Relaxed structures: amorphous SiO2/HfO2 with an oxide layer of 50% Ba and 50% Cs

Each slab has the added oxide between SiO2 below and HfO2 above. Learned potentials melted, quenched and relaxed it. DFT then relaxed only its middle, for up to 12 steps.

A slab (Ba4Cs4Hf24O102Si24), relaxed in r2SCAN:
158
Lattice="10.5 0 0 0 10.5 0 0 0 30" pbc="T T F"
O 6.463 9.793 5.224
O 0.962 0.732 5.277
O 8.982 10.395 5.284
O 3.79 0.089 5.505
O 9.45 2.54 5.525
O 8.366 7.775 5.462
O 7.145 3.904 5.604
O 9.337 5.275 5.834
Si 7.912 9.303 5.803
Si 9.97 1.032 5.885
O 4.889 5.607 5.908
O 4.597 8.189 5.952
Si 2.286 0.317 6.141
O 4.737 3.018 6.148
Si 5.062 9.721 6.062
Si 8.681 3.822 6.172
Si 5.747 4.28 6.339
Si 9.066 6.73 6.516
Si 4.341 6.861 6.813
O 0.046 7.358 6.846
O 1.889 9.407 6.853
O 2.49 1.681 7.015
O 2.732 6.909 7.158
Si 3.699 2.698 7.337
Si 1.471 7.931 7.41
O 7.829 9.237 7.436
O 9.979 0.842 7.501
O 5.452 10.163 7.601
O 8.748 3.639 7.792
O 8.011 6.479 7.776
O 3.157 4.156 7.878
O 6.177 4.528 7.89
O 5.326 6.929 8.122
O 0.675 4.201 8.516
Si 6.609 5.971 8.497
Si 6.807 9.943 8.491
O 4.516 2.015 8.556
Si 9.431 0.657 9.041
O 1.436 8.091 8.978
O 7.752 0.665 9.05
Si 9.766 3.652 9.062
Si 2.163 4.436 9.138
O 9.762 2.134 9.704
O 6.235 9.177 9.785
O 2.287 5.83 9.949
O 9.988 9.871 9.855
Si 3.627 1.942 9.954
O 6.685 5.747 10.04
O 2.582 3.19 10.121
O 9.264 4.616 10.244
Si 2.27 7.467 10.203
O 2.914 0.521 10.294
O 3.83 7.893 10.321
O 9.644 7.239 10.694
Ba 6.852 3.402 10.778
Si 5.181 8.59 10.877
Si 10.267 8.717 11.112
O 4.567 1.893 11.307
Si 9.56 5.773 11.443
O 1.396 8.21 11.358
Si 3.635 0.514 11.833
O 6.072 7.665 11.822
O 4.717 9.797 11.877
O 8.131 5.755 12.268
O 0.214 5.255 12.386
O 9.749 9.319 12.461
Si 6.692 6.413 12.599
O 5.6 5.178 12.683
O 2.691 0.696 13.052
O 6.898 3.027 13.417
Cs 7.386 10.435 13.505
Ba 1.688 3.224 13.691
Si 5.652 3.936 13.813
O 6.915 7.055 14.099
O 4.23 3.301 14.183
Cs 1.539 8.666 14.193
O 5.878 4.744 15.247
Ba 8.657 4.486 15.576
Hf 5.932 6.666 15.75
O 4.177 7.615 15.745
O 0.097 3.098 15.755
O 2.731 5.264 15.813
O 2.639 2.295 16.134
Hf 4.094 3.602 16.357
Si 3.243 6.551 16.668
O 5.356 2.142 16.837
O 7.316 6.588 17.09
Ba 3.462 0.024 17.237
Hf 1.126 2.988 17.409
O 4.642 5.701 17.351
O 2.249 7.453 17.476
O 7.169 3.956 17.561
Cs 9.494 8.447 17.956
O 0.86 1.222 18.302
O 2.985 3.704 18.282
Hf 6.619 2.186 18.424
O 10.479 4.297 18.438
O 8.149 0.891 18.602
Hf 6.317 5.509 18.629
O 5.351 0.459 18.802
O 5.814 7.399 19.16
O 5.414 3.695 19.481
O 2.853 0.122 19.915
O 8.063 3.482 19.897
Hf 1.078 0.927 20.23
Hf 3.36 3.757 20.309
Hf 10.006 3.874 20.302
Cs 1.784 7.405 20.309
O 10.227 9.965 20.393
Hf 8.373 0.394 20.499
O 1.454 2.981 20.469
Hf 4.747 0.329 20.604
O 6.807 5.634 20.722
O 7.573 9.088 20.668
O 6.622 1.575 20.797
Hf 6.313 7.64 20.992
O 9.713 1.909 21.195
Hf 6.623 3.668 21.183
O 4.06 5.349 21.196
O 4.177 2.191 21.267
O 9.797 5.502 21.258
O 4.721 8.932 21.279
O 2.834 0.279 22.877
O 8.087 0.285 22.863
O 2.835 3.768 22.884
O 8.087 3.781 22.863
O 2.837 7.267 22.876
O 8.089 7.279 22.86
O 0.112 0.281 23.072
O 5.358 0.281 23.061
O 0.113 3.779 23.075
O 5.36 3.779 23.066
O 0.115 7.281 23.067
O 5.361 7.277 23.057
Hf 4.24 2.029 23.363
Hf 9.497 2.031 23.355
Hf 4.242 5.527 23.362
Hf 9.498 5.531 23.351
Hf 4.244 9.027 23.354
Hf 9.499 9.031 23.352
Hf 6.828 0.281 24.445
Hf 6.832 3.781 24.448
Hf 6.831 7.28 24.443
Hf 1.58 0.277 24.463
Hf 1.578 3.776 24.468
Hf 1.58 7.276 24.461
O 2.871 2.021 24.841
O 8.118 2.034 24.82
O 2.87 5.525 24.836
O 8.119 5.535 24.815
O 2.871 9.022 24.825
O 8.119 9.031 24.813
O 0.428 2.028 24.892
O 5.679 2.031 24.882
O 0.427 5.531 24.888
O 5.68 5.534 24.882
O 0.429 9.028 24.889
O 5.68 9.031 24.875

A slab (Ba4Cs4Hf24O102Si24), relaxed in r2SCAN:
158
Lattice="10.5 0 0 0 10.5 0 0 0 30" pbc="T T F"
O 3.967 4.629 5.111
O 3.258 1.998 5.346
O 1.226 3.705 5.402
O 4.621 7.228 5.443
Si 2.859 3.557 5.705
O 6.643 5.344 5.774
Si 5.016 5.669 5.857
O 6.356 9.007 6.108
O 9.648 1.973 6.174
O 9.304 4.615 6.154
O 8.404 7.239 6.211
O 3.869 9.921 6.162
O 8.76 9.915 6.335
Si 10.417 3.417 6.384
Si 4.815 8.59 6.378
Si 8.084 5.656 6.538
Si 3.644 0.997 6.593
Si 7.81 8.662 6.74
Si 8.967 0.831 7.123
O 5.014 1.647 7.181
O 2.965 3.715 7.317
O 4.716 5.544 7.435
O 2.458 1.23 7.735
O 7.546 1.38 7.681
O 0.539 3.223 7.903
O 4.599 8.04 7.907
O 2.336 6.853 8.091
O 8.011 5.58 8.167
Si 6.07 1.26 8.328
Si 2.073 2.758 8.269
Si 3.93 6.607 8.333
O 9.85 0.458 8.417
O 7.625 8.585 8.373
O 5.637 10.237 8.697
O 10.43 6.488 8.891
O 0.984 8.976 8.982
Si 1.21 7.392 9.19
O 5.863 2.5 9.333
Si 9.029 5.889 9.467
Si 6.617 9.171 9.492
Si 0.074 10.11 9.624
O 2.436 3.144 9.779
O 4.019 6.358 9.918
O 6.088 7.81 10.149
O 9.094 4.512 10.357
O 1.133 0.482 10.514
O 6.063 5.026 10.577
Si 5.862 3.393 10.661
O 8.788 6.955 10.678
O 7.207 10.112 10.694
O 9.897 2.19 10.836
Si 5.39 6.497 10.754
O 1.078 7.341 10.839
O 9.738 9.32 10.794
Si 8.806 3.271 11.345
Si 2.861 3.438 11.345
O 7.228 2.925 11.382
Si 10.029 7.801 11.416
O 4.491 3.045 11.453
Si 0.628 1.492 11.667
O 1.946 2.302 12.138
O 2.631 4.794 12.083
O 5.27 6.928 12.307
Si 7.118 10.022 12.317
O 5.51 9.739 12.7
O 7.505 8.523 12.916
O 9.114 3.211 12.969
O 10.162 7.589 12.964
O 7.841 0.749 13.076
O 10.465 0.949 13.058
Si 5.897 8.172 13.208
Cs 2.461 8.717 13.342
Si 9.102 1.668 13.71
Ba 0.572 5.277 13.806
Cs 4.893 4.506 14.242
O 5.526 7.771 14.654
O 9.094 1.83 15.263
O 2.155 6.476 15.43
Ba 7.998 7.391 15.926
O 9.94 5.699 16.129
Cs 6.128 1.02 16.267
Cs 1.096 0.512 16.414
Ba 4.448 6.891 16.807
Hf 0.943 6.881 16.983
O 10.009 8.381 17.016
O 6.335 4.603 17.075
O 6.286 8.877 17.245
O 2.369 8.528 17.291
Ba 9.475 3.8 17.672
O 1.383 5.19 18.178
O 1.119 2.443 18.701
O 4.228 2.546 18.73
O 7.455 2.491 18.703
Hf 5.881 3.83 18.792
O 4.169 5.111 18.805
O 4.313 10.24 18.833
O 7.88 7.503 18.854
Hf 9.597 8.745 18.974
O 0.836 7.541 19.05
O 4.392 7.776 19.112
Hf 2.579 3.834 19.164
Hf 2.631 9.022 19.238
Hf 6.132 9.032 19.183
O 0.587 10.162 19.224
O 8.181 10.196 19.249
O 9.539 5.245 20.122
O 6.274 5.239 20.198
Hf 4.34 1.15 20.349
Hf 0.938 1.303 20.371
Hf 7.675 1.37 20.36
Hf 0.774 6.235 20.504
Hf 4.343 6.345 20.465
Hf 7.902 6.384 20.489
O 2.605 0.064 20.642
O 6.072 0.069 20.576
O 2.481 5.166 20.695
O 9.572 2.08 20.818
O 2.59 2.571 20.863
O 5.988 2.568 20.868
O 2.601 7.706 20.896
O 6.136 7.702 20.915
O 9.584 7.787 20.892
O 0.822 1.327 22.543
O 4.327 1.327 22.547
O 7.823 1.329 22.546
O 0.824 6.576 22.543
O 4.326 6.577 22.546
O 7.819 6.578 22.547
O 0.826 3.852 22.738
O 4.327 3.854 22.738
O 7.821 3.855 22.74
O 0.824 9.104 22.738
O 4.327 9.104 22.739
O 7.822 9.106 22.737
Hf 2.576 2.738 23.026
Hf 6.074 2.737 23.03
Hf 9.573 2.739 23.027
Hf 2.575 7.99 23.024
Hf 6.075 7.987 23.028
Hf 9.573 7.989 23.027
Hf 0.825 0.077 24.127
Hf 4.327 0.073 24.13
Hf 7.825 0.075 24.13
Hf 0.826 5.324 24.126
Hf 4.326 5.324 24.129
Hf 7.823 5.323 24.131
O 2.571 1.37 24.5
O 6.078 1.368 24.506
O 9.576 1.368 24.502
O 2.572 6.618 24.496
O 6.074 6.617 24.504
O 9.576 6.615 24.497
O 2.578 4.176 24.553
O 6.073 4.174 24.561
O 9.574 4.174 24.553
O 2.577 9.428 24.551
O 6.075 9.425 24.557
O 9.573 9.426 24.553

A slab (Ba4Cs4Hf24O102Si24), relaxed in r2SCAN:
158
Lattice="10.5 0 0 0 10.5 0 0 0 30" pbc="T T F"
O 2.502 4.258 5.027
O 5.231 5.897 5.249
O 10.445 3.09 5.445
Si 3.899 4.96 5.676
O 7.493 2.953 5.87
O 7.966 6.501 5.905
Si 1.437 3.488 6.04
O 4.702 3.563 6.004
Si 9.06 3.06 6.385
Si 6.396 6.218 6.393
O 0.376 6.528 6.418
O 3.147 6.063 6.649
O 2.119 2.193 6.704
Si 6.14 3.351 6.753
Si 9.309 6.097 6.788
O 9.16 4.525 7.03
O 5.918 7.503 7.248
O 6.425 4.864 7.33
Si 1.668 5.991 7.339
O 9.197 1.808 7.419
O 1.319 4.409 7.399
O 5.834 2.175 7.822
O 5.696 10.062 7.987
O 3.481 0.656 8.068
O 9.209 6.753 8.237
Si 2.323 1.757 8.256
Si 6.169 8.598 8.408
Si 5.029 0.92 8.487
O 7.749 8.847 8.599
O 0.892 1.212 8.778
O 1.892 6.64 8.819
Si 9.854 1.72 8.901
O 2.982 2.81 9.295
Si 8.761 7.788 9.371
O 5.38 8.082 9.723
O 9.7 3.075 9.82
O 9.282 0.603 9.929
O 10 8.655 9.886
O 4.989 1.309 10.092
O 0.154 5.391 10.287
Si 1.555 6.133 10.265
Si 3.954 2.488 10.57
O 2.7 5.082 10.572
O 8.223 6.994 10.694
Si 9.996 9.958 10.851
O 4.814 3.818 11.013
Si 10.158 4.058 11.045
O 1.597 7.398 11.184
Si 4.875 8.002 11.255
O 1.09 10.044 11.252
O 3.58 8.991 11.434
Si 3.877 5.017 11.647
O 4.59 6.455 11.706
Si 2.007 8.808 11.79
O 3.064 2.065 11.851
O 8.918 4.707 11.931
O 0.779 3.43 12.029
Si 8.682 6.35 12.14
O 5.997 8.558 12.247
O 9.097 9.854 12.178
Cs 6.983 2.295 12.617
O 10.005 7.016 12.808
Si 2.187 3.052 12.879
O 3.145 4.441 12.975
O 7.444 6.538 13.18
O 1.762 8.546 13.361
Si 6.541 7.866 13.653
Si 8.879 9.928 13.832
Si 0.432 7.766 13.993
O 7.539 9.035 14.18
Cs 4.233 10.402 14.249
O 1.912 2.451 14.288
O 8.725 0.886 14.373
O 10.057 9.031 14.516
O 5.406 7.504 14.676
O 0.875 6.748 15.105
O 5.444 2.37 15.348
Ba 0.454 4.234 15.737
Cs 6.149 4.995 15.926
Ba 3.205 7.271 16.532
Ba 7.419 1.633 16.577
Ba 3.52 1.902 16.805
Cs 8.816 7.571 16.828
O 8.894 4.525 17.067
O 2.417 4.573 17.142
O 2.268 9.602 17.07
O 5.503 0.054 17.4
O 0.432 5.833 18.83
O 7.978 0.782 18.908
O 0.357 3.317 18.941
O 4.024 5.847 18.943
O 7.179 5.938 18.909
O 4.072 3.292 19.038
O 7.259 3.372 19.026
Hf 9.083 4.629 19.009
O 0.21 8.524 19.02
O 3.946 8.487 18.951
Hf 2.066 9.627 18.968
Hf 2.123 4.603 19.079
O 7.413 8.761 19.16
Hf 5.565 9.817 19.156
O 0.572 0.526 19.415
O 3.39 0.568 19.468
Hf 5.655 4.694 19.525
Hf 9.251 9.935 19.679
O 5.752 0.851 20.485
Hf 7.473 1.975 20.513
Hf 0.391 7.103 20.498
Hf 4.036 2.043 20.591
Hf 0.271 2.131 20.573
O 9.093 6.09 20.56
Hf 3.88 7.2 20.567
Hf 7.347 7.241 20.553
O 2.155 5.978 20.686
O 2.146 3.037 20.924
O 9.126 3.362 20.916
O 2.136 8.542 20.932
O 5.634 6.033 20.979
O 5.58 8.546 21.024
O 9.156 0.821 21.109
O 5.684 3.318 21.083
O 9.13 8.528 21.109
O 0.388 2.133 22.694
O 3.885 2.133 22.694
O 7.387 2.135 22.693
O 0.389 7.383 22.696
O 3.887 7.383 22.697
O 7.391 7.384 22.696
O 0.394 4.66 22.89
O 3.892 4.659 22.89
O 7.393 4.662 22.888
O 0.392 9.909 22.89
O 3.891 9.909 22.89
O 7.392 9.91 22.887
Hf 2.142 3.545 23.18
Hf 5.642 3.546 23.177
Hf 9.142 3.547 23.178
Hf 2.141 8.795 23.181
Hf 5.641 8.797 23.179
Hf 9.141 8.796 23.18
Hf 0.392 0.882 24.278
Hf 3.892 0.882 24.278
Hf 7.393 0.882 24.276
Hf 0.394 6.131 24.28
Hf 3.894 6.13 24.28
Hf 7.394 6.131 24.279
O 5.639 2.176 24.649
O 9.139 2.176 24.649
O 2.138 2.175 24.653
O 2.145 4.983 24.705
O 5.645 4.984 24.704
O 9.143 4.984 24.703
O 2.139 7.425 24.655
O 5.64 7.425 24.652
O 9.142 7.426 24.653
O 2.143 10.233 24.704
O 5.644 10.235 24.703
O 9.142 10.234 24.703

A slab (Ba4Cs4Hf24O102Si24), relaxed in r2SCAN:
158
Lattice="10.5 0 0 0 10.5 0 0 0 30" pbc="T T F"
O 4.016 4.548 5.231
O 9.2 5.596 5.303
O 5.059 8.904 5.312
O 6.581 5.103 5.437
O 1.372 5.433 5.351
O 3.246 7.139 5.411
O 7.426 7.683 5.476
O 7.062 10.428 5.549
O 5.934 2.507 5.595
O 8.515 2.015 5.698
O 2.529 9.743 5.689
Si 2.9 5.617 5.818
O 0.161 3.307 5.871
Si 5.436 4.038 5.903
Si 7.759 6.128 5.886
O 0.315 0.647 6.001
Si 0.003 4.905 6.024
Si 3.629 8.592 5.983
Si 6.535 8.962 5.978
Si 7.073 1.446 6.129
Si 9.963 1.967 6.401
Si 1.467 10.311 6.774
O 2.956 5.472 7.444
O 5.168 4.098 7.518
O 7.894 6.068 7.497
O 0.84 8.974 7.493
O 10.377 5.223 7.623
O 3.792 8.636 7.619
O 6.391 8.9 7.617
O 7.075 1.338 7.747
O 2.117 0.875 7.848
O 9.82 1.981 8.021
O 5.305 6.587 7.977
Si 4.356 5.309 8.242
O 4.625 1.343 8.327
Si 5.158 8.145 8.36
Si 9.157 5.873 8.476
Si 0.07 8.694 8.912
Si 3.154 1.365 9.021
Si 6.09 1.561 8.986
O 9.707 7.307 8.99
O 9.574 9.973 9.03
Si 9.787 1.046 9.329
O 6.477 3.023 9.635
O 3.074 2.87 9.732
O 8.614 4.881 9.672
O 4.004 5.386 9.799
O 5.031 8.308 9.939
O 6.193 0.437 10.145
O 0.606 1.312 10.23
O 1.077 8.648 10.155
O 8.585 1.502 10.28
O 3.229 0.671 10.479
Si 7.387 4.091 10.451
O 6.344 5.179 11.01
Si 4.728 5.239 11.242
Si 3.487 2.3 11.306
Cs 0.983 5.053 11.318
Si 4.555 8.269 11.487
Si 5.899 0.432 11.737
Si 0.851 1.211 11.843
O 8.035 3.426 11.802
Si 1.44 8.711 11.761
O 3.06 8.684 11.787
Si 8.469 1.853 11.857
O 4.013 3.931 11.877
O 4.644 6.698 12.011
O 4.823 1.602 12.089
O 2.081 2.208 12.229
O 5.525 9.401 12.206
O 1.024 10.201 12.346
O 7.313 0.893 12.481
O 9.941 1.746 12.531
O 0.786 7.609 12.663
Cs 7.544 6.385 13.969
Cs 3.832 2.287 14.909
Ba 0.712 8.662 15.284
O 4.875 4.65 15.93
O 9.197 7.508 15.939
O 1.346 0.414 16.386
O 0.46 4.913 16.534
O 7.929 5.126 16.526
Ba 2.751 5.754 16.981
O 3.716 8.979 17.056
Cs 7.619 9.921 17.103
Hf 6.152 5.081 17.259
Hf 9.59 6.094 17.252
O 0.845 7.407 17.641
Hf 2.678 0.115 17.711
O 3.866 1.689 17.676
O 5.55 6.834 17.86
Ba 0.546 2.681 17.956
Hf 4.363 8.197 18.803
O 6.041 4.002 18.935
O 2.796 4.053 18.955
O 9.239 4.124 19.012
O 9.582 9.364 19.147
O 5.895 9.301 19.224
O 9.221 1.462 19.292
O 6.186 1.55 19.257
O 9.293 6.674 19.331
O 2.45 9.041 19.258
O 1.888 1.016 19.404
Hf 4.387 2.71 19.402
Hf 0.482 8.042 19.476
Hf 7.771 2.745 19.79
O 3.746 6.583 19.887
O 0.972 6.45 20.649
Hf 9.273 0.008 20.736
Hf 2.621 5.118 20.698
Hf 9.785 5.13 20.672
Ba 6.417 6.47 20.712
Hf 6.011 0.111 20.77
O 4.195 1.207 20.761
Hf 2.612 10.371 20.855
O 4.198 3.932 21.195
O 0.827 3.95 21.178
O 7.944 4.207 21.233
O 4.299 9.205 21.248
O 0.699 9.482 21.23
O 7.69 1.341 21.262
O 7.722 9.26 21.255
O 2.533 5.242 22.894
O 6.035 5.244 22.893
O 9.533 5.242 22.892
O 2.532 10.495 22.905
O 6.035 10.493 22.903
O 9.531 10.494 22.908
O 2.533 2.714 23.093
O 6.03 2.715 23.093
O 9.531 2.715 23.094
O 2.533 7.968 23.098
O 6.032 7.967 23.097
O 9.533 7.967 23.098
Hf 0.783 3.829 23.375
Hf 4.282 3.828 23.377
Hf 7.781 3.829 23.375
Hf 0.783 9.082 23.39
Hf 4.283 9.08 23.388
Hf 7.782 9.081 23.389
Hf 2.532 1.245 24.488
Hf 6.032 1.243 24.487
Hf 9.531 1.247 24.489
Hf 2.532 6.49 24.48
Hf 6.032 6.49 24.48
Hf 9.532 6.489 24.48
O 0.782 5.194 24.85
O 7.785 5.195 24.85
O 0.782 2.39 24.904
O 4.28 2.388 24.908
O 7.78 2.39 24.906
O 4.283 5.194 24.85
O 0.782 7.634 24.909
O 4.281 7.634 24.91
O 7.78 7.635 24.908
O 0.783 10.448 24.865
O 4.286 10.446 24.862
O 7.78 10.448 24.864

A slab (Ba4Cs4Hf24O102Si24), relaxed in r2SCAN:
158
Lattice="10.5 0 0 0 10.5 0 0 0 30" pbc="T T F"
O 4.233 2.712 5.146
O 6.726 3.791 5.076
O 1.91 1.123 5.535
O 9.252 4.657 5.572
O 4.84 5.424 5.74
Si 5.255 3.833 5.761
O 0.233 6.815 5.889
O 0.331 9.541 5.911
Si 3.357 1.663 6.062
Si 7.985 3.82 6.104
O 4.16 0.255 6.29
O 8.288 2.269 6.422
O 8.543 8.26 6.364
Si 10.364 5.351 6.527
Si 10.164 8.204 6.524
Si 1.011 0.326 6.637
O 1.026 4.237 6.67
O 6.202 9.382 6.764
O 4.175 7.852 6.896
Si 4.406 6.244 7.105
Si 4.647 9.438 7.143
O 10.489 1.35 7.342
O 2.946 2.609 7.343
O 5.408 3.419 7.358
Si 7.622 9.087 7.417
O 7.623 4.59 7.494
O 3.037 5.492 7.496
Si 8.918 1.454 7.66
Si 2.288 4.052 7.671
O 8.337 10.475 7.754
O 1.908 10.267 7.861
O 9.9 5.67 8.059
O 10.433 8.205 8.138
Si 6.268 4.406 8.347
O 5.475 5.844 8.314
O 4.267 9.809 8.684
O 7.386 8.302 8.803
O 8.599 2.178 9.058
Si 10.288 6.881 9.065
O 1.817 3.983 9.223
Si 2.803 10.209 9.251
O 6.533 3.68 9.749
O 1.183 6.503 9.789
O 3.063 1.202 9.962
Si 7.842 2.864 10.345
Si 1.828 5.141 10.35
O 9.269 7.346 10.263
Si 7.761 7.978 10.323
O 2.241 9.271 10.378
Cs 10.422 0.5 10.833
O 3.379 5.365 10.839
O 7.6 9.444 11.042
O 6.867 6.896 11.107
O 8.761 3.763 11.212
O 5.142 0.308 11.333
Si 3.913 1.418 11.323
O 7.385 1.569 11.315
O 4.455 2.952 11.451
Si 6.722 0.149 11.728
O 1.007 4.719 11.663
Si 4.116 4.458 11.979
O 5.404 5.248 12.523
O 3.081 1.061 12.66
Si 6.509 6.475 12.657
Ba 3.044 8.755 12.693
O 0.949 2.495 12.975
Si 1.407 4.078 13.109
O 3.049 4.269 13.211
O 5.759 7.822 13.24
O 6.818 10.307 13.313
O 1.037 10.3 13.528
O 7.679 6.038 13.629
Si 1.755 1.213 13.729
Ba 8.757 3.675 13.659
Si 6.026 9.144 14.246
O 0.637 4.782 14.3
Cs 9.98 7.967 14.362
O 4.57 9.62 14.61
Cs 4.984 2.281 14.767
O 2.146 1.736 15.166
O 7.063 8.699 15.425
O 7.304 3.54 15.797
O 6.744 0.811 16.549
Ba 7.397 5.994 16.568
Ba 1.607 3.827 16.674
Hf 7.711 9.68 17.131
O 9.179 0.697 17.328
Hf 7.739 2.397 17.288
O 9.071 8.057 17.349
Cs 3.822 0.046 17.393
O 3.874 3.179 17.448
O 9.286 3.873 17.551
O 6.41 9.23 18.514
O 2.928 5.545 18.601
O 6.324 2.818 18.682
O 5.962 5.652 18.692
Hf 4.464 4.245 18.894
O 0.848 9.403 18.898
O 0.848 2.369 18.952
Hf 10.163 0.617 19.117
O 0.215 5.894 19.093
Hf 9.885 7.825 19.203
Hf 9.841 3.979 19.454
O 8.766 2.067 19.638
O 8.826 9.708 19.72
O 8.166 7.296 20.037
O 3.052 0.546 20.315
Hf 1.982 5.873 20.315
O 2.994 7.619 20.407
Hf 6.956 9.238 20.419
Hf 7.013 2.524 20.533
O 3.161 3.89 20.464
O 8.211 4.411 20.454
Hf 6.784 5.922 20.492
Hf 2.056 2.241 20.621
Hf 2.037 9.29 20.603
O 6.259 0.633 20.898
O 0.539 0.655 21.023
O 0.662 4.08 21.017
O 5.722 4.11 20.978
O 0.504 7.734 20.987
O 5.824 7.659 21.046
O 1.775 2.386 22.656
O 7.024 2.389 22.655
O 1.772 5.876 22.657
O 7.024 5.879 22.657
O 1.77 9.377 22.653
O 7.02 9.382 22.652
O 9.745 2.38 22.85
O 4.492 9.375 22.85
O 9.744 9.38 22.844
O 4.497 2.379 22.856
O 4.495 5.877 22.856
O 9.745 5.879 22.853
Hf 0.358 0.63 23.135
Hf 5.606 0.627 23.137
Hf 0.361 4.13 23.14
Hf 5.611 4.129 23.143
Hf 0.357 7.629 23.136
Hf 5.606 7.626 23.139
Hf 3.022 2.376 24.243
Hf 8.273 2.378 24.239
Hf 3.021 5.874 24.244
Hf 8.273 5.879 24.242
Hf 3.02 9.373 24.24
Hf 8.272 9.379 24.235
O 1.724 0.63 24.609
O 6.975 0.632 24.609
O 1.728 4.129 24.617
O 6.979 4.132 24.619
O 1.724 7.626 24.612
O 6.976 7.633 24.61
O 4.165 0.621 24.663
O 9.417 0.627 24.66
O 4.17 4.125 24.669
O 9.42 4.127 24.663
O 4.165 7.626 24.667
O 9.417 7.632 24.661

A slab (Ba4Cs4Hf24O102Si24), relaxed in r2SCAN:
158
Lattice="10.5 0 0 0 10.5 0 0 0 31" pbc="T T F"
O 2.177 1.953 5.379
O 4.917 3.121 5.641
O 10.025 1.533 5.797
O 7.594 2.522 5.894
O 1.139 9.95 5.899
O 7.888 10.375 6.026
Si 1.027 1.058 6.158
Si 3.613 2.255 6.152
O 4.228 0.771 6.326
Si 8.544 1.323 6.442
O 7.317 7.693 6.423
Si 6.32 3.353 6.478
O 6.665 4.953 6.486
O 0.892 7.412 6.638
O 9.104 5.886 6.759
O 3.289 8.769 6.777
Si 1.653 8.799 6.947
O 0.946 4.78 6.98
Si 7.343 9.203 7.027
Si 7.544 6.204 7.066
Si 0.102 6.146 7.288
Si 4.272 9.977 7.296
O 5.803 9.532 7.418
O 3.107 3.1 7.452
O 1.308 1.248 7.763
O 6.145 2.661 7.957
Si 2.081 4.221 7.988
O 8.712 1.345 8.087
O 3.034 5.487 8.343
O 8.376 9.32 8.306
O 1.35 9.315 8.488
O 7.179 6.339 8.645
O 3.615 0.023 8.681
Si 2.012 0.276 8.874
O 10.498 6.438 8.867
Si 8.544 0.18 9.21
O 1.376 3.749 9.359
Si 6.409 2.272 9.584
O 7.049 0.73 9.743
Si 3.92 5.891 9.714
O 7.413 3.542 9.833
Si 7.045 5.121 9.823
O 4.193 7.44 9.839
O 5.426 5.176 10.023
O 1.837 0.937 10.264
O 9.612 0.362 10.364
Si 9.791 6.398 10.419
Ba 6.461 8.332 10.602
O 8.259 5.728 10.709
O 5.298 2.255 10.82
Si 1.566 4.386 10.844
O 2.938 5.274 10.895
O 9.692 7.836 11.012
O 0.316 5.351 11.206
Cs 1.947 8.267 11.376
Si 1.912 1.515 11.758
O 1.729 3.104 11.812
Si 9.575 0.808 11.976
O 9.243 2.377 12.248
O 3.366 1.067 12.302
O 0.675 0.664 12.403
Si 4.928 1.647 12.361
O 5.898 0.355 12.53
O 8.47 10.255 12.494
O 6.655 8.422 13.038
Si 7.051 9.936 13.283
O 4.974 2.587 13.664
Si 9.465 2.822 13.866
O 0.302 3.644 14.199
Cs 8.899 6.65 14.344
O 9.538 1.278 14.452
O 8.202 3.612 14.457
Cs 1.769 9.696 14.63
O 7.287 10.359 14.815
Si 4.515 2.817 15.304
O 3.227 3.806 15.334
Si 8.724 0.38 15.543
O 1.56 1.608 15.997
Hf 1.256 3.542 16.019
O 9.536 9.597 15.989
O 4.25 1.422 16.096
O 5.781 3.536 16.058
Hf 7.774 3.522 16.46
O 8.069 1.382 16.64
O 0.975 5.453 16.947
Cs 4.341 6.266 16.894
O 9.892 3.075 16.95
O 8.025 5.35 17.145
O 2.6 9.587 17.174
Ba 6.063 10.307 17.392
Hf 2.612 0.964 17.553
Ba 0.368 8.474 17.904
O 2.172 3.35 18.182
O 7.576 3.164 18.6
O 0.759 0.772 18.661
Hf 9.432 1.966 18.672
O 4.247 0.76 18.847
Hf 1.071 4.92 18.822
O 8.339 0.182 18.866
Hf 8.173 5.087 19.149
O 2.548 6.232 19.311
O 9.755 6.44 19.279
O 6.371 6.058 19.409
O 9.932 3.829 19.506
Ba 4.714 3.334 19.604
O 6.063 9.23 19.869
O 2.478 9.137 20.422
Hf 0.995 0.121 20.599
O 10.348 8.926 20.589
Hf 4.32 10.211 20.628
Hf 7.708 10.255 20.648
O 9.692 1.318 20.755
O 6.179 1.174 20.852
O 2.709 1.294 20.861
Hf 2.855 7.037 21.112
Hf 6.191 7.158 21.077
Hf 9.66 7.139 21.195
O 8.071 5.643 21.331
O 4.413 5.643 21.389
O 0.966 5.979 21.436
O 7.902 8.276 21.354
O 4.507 8.216 21.47
O 4.489 3.038 22.276
O 0.974 3.095 22.314
O 7.954 3.057 22.328
O 4.43 0.452 22.558
O 7.995 0.513 22.58
O 0.915 0.554 22.595
Hf 9.71 2.09 22.747
Hf 6.248 2.034 22.77
Hf 2.706 2.075 22.777
O 2.703 6.499 23.162
O 6.205 6.498 23.157
O 9.717 6.495 23.161
Hf 0.975 4.961 23.361
Hf 4.475 4.965 23.359
Hf 7.98 4.962 23.359
O 2.708 9.069 23.839
O 6.213 9.071 23.827
O 9.708 9.065 23.842
O 2.724 3.976 23.858
O 6.225 3.978 23.856
O 9.724 3.972 23.866
Hf 0.954 10.168 24.386
Hf 4.455 10.17 24.376
Hf 7.956 10.17 24.388
O 2.714 1.006 24.541
O 6.212 1.006 24.543
O 9.715 1.002 24.559
Hf 2.711 7.401 24.968
Hf 6.212 7.406 24.962
Hf 9.714 7.398 24.969
O 0.965 6.147 25.106
O 4.464 6.151 25.1
O 7.965 6.153 25.097
O 0.96 8.588 25.688
O 4.467 8.592 25.679
O 7.954 8.591 25.688
